Relaxed crystal structures

Nb2RuB2 (P4/mnc), relaxed in HSE06:
{"group": "P4/mnc", "cell": {"a": 5.868, "c": 6.789}, "sites": [["Nb", "8h", 0.1869, 0.6661, 0], ["Ru", "4e", 0, 0, 0.2185], ["B", "8g", 0.3873, 0.8873, 0.25]]}

NbGeAs3 (R3m), relaxed in HSE06:
{"group": "R3m", "cell": {"a": 3.737, "c": 27.381}, "sites": [["Nb", "3a", 0, 0, 0], ["As", "3a", "1/3", "2/3", 0.0541], ["As", "3a", "1/3", "2/3", 0.9487], ["Ge", "3a", "1/3", "2/3", 0.1442], ["As", "3a", 0, 0, 0.1862]]}

Li3Nb4Ru3RhGe4 (P-43m), relaxed in HSE06:
{"group": "P-43m", "cell": {"a": 6.023}, "sites": [["Li", "3c", 0, 0.5, 0.5], ["Rh", "1b", 0.5, 0.5, 0.5], ["Ru", "3d", 0.5, 0, 0], ["Nb", "4e", 0.2413, 0.2413, 0.2413], ["Ge", "4e", 0.7511, 0.7511, 0.7511]]}

Li3Nb3MoRu4Ge4 (R3m), relaxed in HSE06:
{"group": "R3m", "cell": {"a": 8.477, "c": 10.401}, "sites": [["Li", "9b", 0.1648, 0.8352, 0.3333], ["Ru", "9b", 0.8361, 0.1639, 0.1683], ["Ru", "3a", 0, 0, 0.4972], ["Mo", "3a", 0, 0, 0.2444], ["Nb", "9b", 0.8383, 0.1617, 0.9197], ["Ge", "3a", 0, 0, 0.7508], ["Ge", "9b", 0.1659, 0.8341, 0.0837]]}

Li2MgNb4Ru4Ge4 (P-42m), relaxed in HSE06:
{"group": "P-42m", "cell": {"a": 6.084, "c": 6.027}, "sites": [["Li", "2f", 0.5, 0, 0.5], ["Mg", "1d", 0.5, 0.5, 0], ["Ru", "1b", 0.5, 0.5, 0.5], ["Ru", "1c", 0, 0, 0.5], ["Ru", "2e", 0.5, 0, 0], ["Nb", "4n", 0.2377, 0.2377, 0.2452], ["Ge", "4n", 0.7544, 0.7544, 0.7463]]}

Li3Nb2Mo2Ru4GaGe3 (Cm), relaxed in HSE06:
{"group": "Cm", "cell": {"a": 8.44, "b": 8.461, "c": 5.986, "beta": 90.05}, "sites": [["Li", "2a", 0, 0, 0], ["Li", "4b", 0.2493, 0.2493, 0.4885], ["Nb", "2a", 0.2574, 0, 0.7514], ["Nb", "2a", 0.7422, 0, 0.7505], ["Mo", "4b", 0.4993, 0.2437, 0.2373], ["Ru", "2a", 0.5017, 0, 0.4871], ["Ru", "2a", 0.9968, 0, 0.4897], ["Ru", "4b", 0.2498, 0.2521, 0.9986], ["Ga", "2a", 0.2512, 0, 0.2421], ["Ge", "2a", 0.7477, 0, 0.2419], ["Ge", "4b", 0.4997, 0.2494, 0.7448]]}

Li3Nb3MoRu4Ge4 (R3m), relaxed in HSE06:
{"group": "R3m", "cell": {"a": 4.245, "c": 41.463}, "sites": [["Li", "3a", 0, 0, 0.25], ["Li", "3a", 0, 0, 0.4981], ["Li", "3a", 0, 0, 0.7474], ["Nb", "3a", 0, 0, 0.0581], ["Mo", "3a", 0, 0, 0.3123], ["Nb", "3a", 0, 0, 0.5614], ["Nb", "3a", 0, 0, 0.8103], ["Ru", "3a", 0, 0, 0.1224], ["Ru", "3a", 0, 0, 0.3715], ["Ru", "3a", 0, 0, 0.6243], ["Ru", "3a", 0, 0, 0.874], ["Ge", "3a", 0, 0, 0.1859], ["Ge", "3a", 0, 0, 0.4346], ["Ge", "3a", 0, 0, 0.6845], ["Ge", "3a", 0, 0, 0.9382]]}

Li3Nb3MoRu4Ge4 (R3m), no spin, relaxed in HSE06:
{"group": "R3m", "cell": {"a": 4.24, "c": 41.578}, "sites": [["Li", "3a", 0, 0, 0.25], ["Li", "3a", 0, 0, 0.4995], ["Li", "3a", 0, 0, 0.7475], ["Mo", "3a", 0, 0, 0.0592], ["Nb", "3a", 0, 0, 0.3129], ["Nb", "3a", 0, 0, 0.5617], ["Nb", "3a", 0, 0, 0.8107], ["Ru", "3a", 0, 0, 0.1217], ["Ru", "3a", 0, 0, 0.3755], ["Ru", "3a", 0, 0, 0.6238], ["Ru", "3a", 0, 0, 0.8731], ["Ge", "3a", 0, 0, 0.186], ["Ge", "3a", 0, 0, 0.4364], ["Ge", "3a", 0, 0, 0.6849], ["Ge", "3a", 0, 0, 0.9383]]}

Li3Nb3MoRu4Ge4 (Cm), relaxed in HSE06:
{"group": "Cm", "cell": {"a": 14.054, "b": 4.239, "c": 7.353, "beta": 100.03}, "sites": [["Li", "2a", 0.25, 0, 0.75], ["Li", "2a", 0.4951, 0, 0.4931], ["Li", "2a", 0.7501, 0, 0.2425], ["Mo", "2a", 0.9361, 0, 0.3005], ["Nb", "2a", 0.1798, 0, 0.0569], ["Nb", "2a", 0.4401, 0, 0.8181], ["Nb", "2a", 0.6856, 0, 0.5572], ["Ru", "2a", 0.8746, 0, 0.6127], ["Ru", "2a", 0.1184, 0, 0.3702], ["Ru", "2a", 0.3733, 0, 0.1275], ["Ru", "2a", 0.6255, 0, 0.8701], ["Ge", "2a", 0.0595, 0, 0.6885], ["Ge", "2a", 0.3083, 0, 0.4338], ["Ge", "2a", 0.5588, 0, 0.1779], ["Ge", "2a", 0.8159, 0, 0.9328]]}
